Relaxed crystal structures

CuTaS3 (Pnma), relaxed in r2SCAN:
{"group": "Pnma", "cell": {"a": 9.546, "b": 3.506, "c": 11.88}, "sites": [["Cu", "4c", 0.229, 0.25, 0.2138], ["Ta", "4c", 0.3934, 0.25, 0.8681], ["S", "4c", 0.2771, 0.25, 0.4009], ["S", "4c", 0.4196, 0.25, 0.0982], ["S", "4c", 0.4165, 0.25, 0.6769]]}

LaTaON2 (Fmmm), relaxed in r2SCAN:
{"group": "Fmmm", "cell": {"a": 7.91, "b": 8.03, "c": 8.268}, "sites": [["La", "8i", 0, 0, 0.2459], ["Ta", "8e", 0.25, 0.25, 0], ["O", "8h", 0, 0.3105, 0], ["N", "8f", 0.25, 0.25, 0.25], ["N", "8g", 0.1899, 0, 0]]}

Sr2TmTaO6 (P21/c), relaxed in r2SCAN:
{"group": "P2_1/c", "cell": {"a": 5.781, "b": 5.834, "c": 10.018, "beta": 125.1}, "sites": [["Sr", "4e", 0.2568, 0.0325, 0.7498], ["Tm", "2a", 0, 0, 0], ["Ta", "2d", 0.5, 0, 0.5], ["O", "4e", 0.188, 0.0197, 0.263], ["O", "4e", 0.2653, 0.7018, 0.0384], ["O", "4e", 0.3413, 0.2259, 0.0409]]}
